Relaxed structures: I4/mmm TaNi2(001) on Fm-3m CaO(100)

5 cells of TaNi2(001) on 4 of CaO(100), with [120] along [011]; the film is strained by −3.3% and −3.3% in the plane and +2.7% along its normal. The learned potential PET-MAD placed the film on the substrate, for up to three pairs of terminations. DFT then relaxed up to 6 Å on each side of the interface, with the rest of the substrate held and the rest of the film rigid, and the same atoms of each slab alone.

The interface (32 Ca, 30 Ni, 32 O and 15 Ta atoms), relaxed in r2SCAN+rVV10:
109
Lattice="6.7783 0 0 0 6.7783 0 0 0 43.2" pbc="T T F"
Ca 1.696 1.692 6.806
Ca 5.085 1.692 6.806
O -0.001 3.386 6.837
O 3.389 3.386 6.837
Ca 1.696 5.081 6.806
Ca 5.085 5.081 6.806
O -0.001 6.775 6.837
O 3.389 6.775 6.837
O 1.694 1.694 9.182
O 5.083 1.694 9.182
Ca 0.001 3.388 9.172
Ca 3.39 3.388 9.172
O 1.694 5.084 9.182
O 5.083 5.084 9.182
Ca 0.001 6.777 9.172
Ca 3.39 6.777 9.172
O 0 0 11.564
O 3.389 0 11.564
Ca 1.695 1.695 11.564
Ca 5.084 1.695 11.564
O 0 3.389 11.564
O 3.389 3.389 11.564
Ca 1.695 5.084 11.564
Ca 5.084 5.084 11.564
Ca 0 0 13.961
Ca 3.389 0 13.961
O 1.695 1.695 13.961
O 5.084 1.695 13.961
Ca 0 3.389 13.961
Ca 3.389 3.389 13.961
O 1.695 5.084 13.961
O 5.084 5.084 13.961
O 0 0 16.357
O 3.389 0 16.357
Ca 1.695 1.695 16.357
Ca 5.084 1.695 16.357
O 0 3.389 16.357
O 3.389 3.389 16.357
Ca 1.695 5.084 16.357
Ca 5.084 5.084 16.357
Ca 0 0 18.754
Ca 3.389 0 18.754
O 1.695 1.695 18.754
O 5.084 1.695 18.754
Ca 0 3.389 18.754
Ca 3.389 3.389 18.754
O 1.695 5.084 18.754
O 5.084 5.084 18.754
O 0.001 0.001 21.115
Ca 1.69 1.698 21.131
Ca 5.082 1.69 21.131
O 3.389 3.39 21.133
Ca 1.698 5.09 21.132
Ca 5.09 5.082 21.132
O 3.39 0 21.152
O 0.001 3.39 21.152
Ca 0.001 0.001 23.478
O 5.052 1.622 23.486
O 1.621 1.729 23.489
Ca 3.39 3.391 23.498
O 5.16 5.053 23.491
O 1.728 5.16 23.491
Ca 3.39 0.001 23.554
Ca 0.001 3.39 23.553
Ni 5.003 1.22 25.476
Ni 1.215 1.781 25.479
Ni 5.567 4.999 25.483
Ni 1.781 5.569 25.483
Ni 3.389 3.391 26.035
Ta 6.777 0.005 26.896
Ta 2.876 1.277 27.121
Ta 5.499 2.873 27.126
Ta 1.275 3.905 27.122
Ta 3.906 5.502 27.124
Ni 4.918 0.738 28.458
Ni 0.74 1.861 28.454
Ni 3.385 3.389 28.549
Ni 6.041 4.921 28.453
Ni 1.859 6.04 28.452
Ni 2.771 1.3 29.735
Ni 5.477 2.772 29.735
Ni 1.299 4.009 29.735
Ni 4.007 5.477 29.735
Ni 0.001 0.001 29.829
Ta 4.745 0.678 31.126
Ta 0.678 2.034 31.126
Ta 3.389 3.39 31.126
Ta 6.1 4.745 31.126
Ta 2.033 6.101 31.126
Ni 6.777 0.001 32.467
Ni 2.709 1.357 32.467
Ni 5.421 2.712 32.467
Ni 1.354 4.068 32.467
Ni 4.065 5.423 32.467
Ni 4.741 0.679 33.752
Ni 0.674 2.034 33.752
Ni 3.386 3.39 33.752
Ni 6.097 4.746 33.752
Ni 2.03 6.101 33.752
Ta 2.705 1.353 35.167
Ta 5.416 2.708 35.167
Ta 1.349 4.064 35.167
Ta 4.06 5.42 35.167
Ta 6.772 6.775 35.167
Ni 4.738 0.676 36.484
Ni 0.671 2.032 36.484
Ni 3.382 3.387 36.484
Ni 6.093 4.743 36.484
Ni 2.026 6.099 36.484

The strained slab of I4/mmm TaNi2(001) alone (30 Ni and 15 Ta atoms), relaxed in r2SCAN+rVV10:
45
Lattice="6.7783 0 0 0 6.7783 0 0 0 24" pbc="T T F"
Ni 4.747 0.679 6.646
Ni 0.68 2.035 6.646
Ni 3.392 3.391 6.646
Ni 6.103 4.747 6.646
Ni 2.036 6.102 6.646
Ta 0.002 0.002 7.972
Ta 2.714 1.357 7.972
Ta 5.425 2.713 7.972
Ta 1.358 4.069 7.972
Ta 4.069 5.424 7.972
Ni 4.747 0.679 9.346
Ni 0.68 2.035 9.346
Ni 3.392 3.391 9.346
Ni 6.103 4.747 9.346
Ni 2.036 6.102 9.346
Ni 0.003 0.002 10.629
Ni 2.714 1.357 10.629
Ni 5.425 2.713 10.629
Ni 1.358 4.069 10.629
Ni 4.069 5.424 10.629
Ta 4.747 0.679 12.002
Ta 0.68 2.035 12.002
Ta 3.392 3.391 12.002
Ta 6.103 4.746 12.002
Ta 2.036 6.102 12.002
Ni 0.001 0.002 13.342
Ni 2.712 1.357 13.342
Ni 5.424 2.713 13.342
Ni 1.357 4.069 13.342
Ni 4.068 5.424 13.342
Ni 4.744 0.68 14.627
Ni 0.677 2.035 14.627
Ni 3.389 3.391 14.627
Ni 6.1 4.747 14.627
Ni 2.033 6.102 14.627
Ta 2.707 1.354 16.043
Ta 5.419 2.709 16.043
Ta 1.352 4.065 16.043
Ta 4.063 5.421 16.043
Ta 6.774 6.776 16.043
Ni 4.74 0.677 17.359
Ni 0.673 2.033 17.359
Ni 3.385 3.388 17.359
Ni 6.096 4.744 17.359
Ni 2.029 6.1 17.359
